Relaxed surfaces of BaZr9C6O6 (C2/m)

Miller indices refer to the conventional cell with roughly a = 5.7 Å, b = 9.8 Å, c = 11.9 Å, beta = 99.1°. A slab's termination, or an adsorbate's site, needn't be the most stable one. Unless it was free, the lattice is the bulk crystal's, which may come from another functional.

A (001) slab (2 Ba, 12 C, 12 O and 18 Zr atoms), relaxed in r2SCAN:
44
Lattice="5.6873 0 0 0 9.85 0 0 0 27.6078" pbc="T T F"
Ba 0.938 4.925 8.22
O 1.86 3.375 9.925
O 4.822 4.925 9.922
O 1.86 6.475 9.925
O 1.894 0 10.034
O 4.743 1.67 10.043
O 4.743 8.18 10.043
Zr 5.682 0 11.002
Zr 2.851 1.631 11.028
Zr 2.851 8.219 11.028
Zr 5.683 3.257 11.156
Zr 2.881 4.925 11.164
Zr 5.683 6.593 11.156
C 3.785 0 12.369
C 0.96 1.642 12.393
C 3.789 3.281 12.413
C 0.963 4.925 12.439
C 3.789 6.569 12.413
C 0.96 8.208 12.393
Zr 1.879 0 13.76
Zr 4.733 1.637 13.794
Zr 1.914 3.288 13.814
Zr 4.768 4.925 13.848
Zr 1.914 6.562 13.814
Zr 4.733 8.213 13.794
C 5.684 0 15.169
C 2.857 1.644 15.194
C 0 3.283 15.215
C 2.862 4.925 15.239
C 0 6.567 15.215
C 2.857 8.206 15.194
Zr 3.765 0 16.444
Zr 0.964 1.668 16.452
Zr 0.964 8.182 16.452
Zr 3.795 3.294 16.579
Zr 0.965 4.925 16.606
Zr 3.795 6.556 16.579
O 1.904 3.255 17.564
O 4.752 4.925 17.573
O 1.904 6.595 17.564
O 1.825 0 17.686
O 4.787 1.55 17.683
O 4.787 8.3 17.683
Ba 0.021 0 19.388

A (001) slab with Ba beyond the crystal's formula (2 Ba, 6 C, 6 O and 9 Zr atoms), relaxed in r2SCAN:
23
Lattice="5.687 0 0 2.8432 4.9252 0 0 0 27.6078" pbc="T T F"
Ba 3.789 3.287 8.126
O 4.695 1.719 9.915
O 1.979 3.289 9.914
O 4.693 4.856 9.914
Zr 5.675 0.02 11.127
Zr 2.832 1.632 11.131
Zr 5.701 3.289 11.131
C 3.788 0.005 12.391
C 6.632 1.647 12.391
C 3.789 3.288 12.398
Zr 1.886 0.001 13.804
Zr 4.736 1.647 13.804
Zr 7.587 3.293 13.804
C 5.684 0.006 15.21
C 2.84 1.646 15.217
C 5.684 3.289 15.217
Zr 3.772 0.005 16.477
Zr 6.64 1.661 16.477
Zr 3.797 3.274 16.481
O 1.807 0.005 17.694
O 4.778 1.575 17.693
O 7.623 3.363 17.694
Ba 5.683 0.007 19.482
